Relaxed structures: Si0.03125Ge0.96875/GaAs on Ge(110)

Each layer is strained to the substrate's lattice, and an alloy is one quasirandom cell.

A superlattice of the two layers (As32Ga32Ge62Si2), relaxed in r2SCAN:
128
Lattice="7.9903 0 0 0 11.3 0 0 0 31.941" pbc="T T T"
Si 0 0.034 1.013
Ge 3.995 0.02 1.024
Ge 1.998 4.267 0.968
Ge 5.992 4.267 0.968
Ge 0 5.675 1.024
Ge 3.995 5.677 1.026
Ge 1.962 9.943 0.967
Ge 6.028 9.943 0.967
Ge 0 1.471 2.948
Ge 3.995 1.499 2.979
Ge 1.991 2.902 2.99
Ge 5.999 2.902 2.99
Ge 0 7.149 2.982
Ge 3.995 7.157 2.978
Ge 1.993 8.568 2.989
Ge 5.998 8.568 2.989
Ge 0 0.075 4.972
Ge 3.995 0.075 4.974
Ge 1.993 4.305 4.992
Ge 5.997 4.305 4.992
Ge 0 5.724 4.975
Ge 3.995 5.724 4.975
Ge 1.997 9.963 4.992
Ge 5.994 9.963 4.992
Ge 0 1.464 6.996
Ge 3.995 1.487 6.974
Ge 1.993 2.892 6.991
Ge 5.998 2.892 6.991
Ge 0 7.137 6.974
Ge 3.995 7.144 6.977
Ge 1.993 8.556 6.991
Ge 5.997 8.556 6.991
Si 0 0.075 8.961
Ge 3.995 0.074 8.969
Ge 1.998 4.312 8.983
Ge 5.992 4.312 8.983
Ge 0 5.724 8.97
Ge 3.995 5.726 8.968
Ge 1.969 9.987 8.981
Ge 6.022 9.987 8.981
Ge 0 1.463 10.925
Ge 3.995 1.488 10.962
Ge 1.992 2.892 10.975
Ge 5.998 2.892 10.975
Ge 0 7.14 10.963
Ge 3.995 7.15 10.955
Ge 1.992 8.56 10.975
Ge 5.998 8.56 10.975
Ge 0 0.088 12.948
Ge 3.995 0.087 12.962
Ge 1.995 4.322 12.969
Ge 5.995 4.322 12.969
Ge 0 5.738 12.961
Ge 3.995 5.737 12.95
Ge 1.997 9.975 12.975
Ge 5.993 9.975 12.975
Ge 1.998 2.851 14.93
Ge 5.992 2.851 14.93
Ge 1.998 8.498 14.931
Ge 5.992 8.498 14.931
Ge 0 1.441 14.981
Ge 3.995 1.441 14.992
Ge 0 7.089 14.993
Ge 3.995 7.086 14.987
Ga 0 5.627 16.936
Ga 3.995 5.626 16.934
Ga 0 11.277 16.929
Ga 3.995 11.277 16.935
As 1.997 4.196 16.981
As 5.993 4.196 16.981
As 1.998 9.845 16.981
As 5.992 9.845 16.981
As 0 1.329 18.97
As 3.995 1.33 18.973
Ga 1.998 2.738 18.957
Ga 5.993 2.738 18.957
As 0 6.98 18.973
As 3.995 6.98 18.972
Ga 1.998 8.389 18.958
Ga 5.993 8.389 18.958
As 1.997 4.164 20.948
As 5.993 4.164 20.948
As 1.998 9.814 20.948
As 5.993 9.814 20.948
Ga 0 5.575 20.966
Ga 3.995 5.575 20.966
Ga 0 11.225 20.966
Ga 3.995 11.225 20.965
Ga 1.997 2.752 22.945
Ga 5.993 2.752 22.945
Ga 1.997 8.403 22.944
Ga 5.993 8.403 22.944
As 0 1.339 22.961
As 3.995 1.34 22.957
As 0 6.991 22.957
As 3.995 6.991 22.959
As 1.997 4.165 24.939
As 5.993 4.165 24.939
Ga 0 5.577 24.95
As 1.998 9.815 24.94
As 5.993 9.815 24.94
Ga 3.995 5.576 24.952
Ga 0 11.227 24.958
Ga 3.995 11.227 24.95
As 3.995 1.34 26.947
Ga 1.998 2.752 26.934
Ga 5.992 2.752 26.934
As 0 6.987 26.949
Ga 1.998 8.398 26.932
Ga 5.992 8.398 26.932
As 0 1.339 26.961
As 3.995 6.985 26.953
As 1.996 4.151 28.933
As 5.994 4.151 28.933
Ga 0 5.563 28.941
As 1.999 9.804 28.926
As 5.992 9.804 28.926
Ga 3.995 11.214 28.937
Ga 3.995 5.565 28.951
Ga 0 11.21 28.953
As 3.995 1.369 30.916
As 0 7.023 30.916
As 3.995 7.034 30.925
As 0 1.347 30.958
Ga 1.996 2.797 30.973
Ga 5.994 2.797 30.973
Ga 1.992 8.462 30.973
Ga 5.998 8.462 30.973
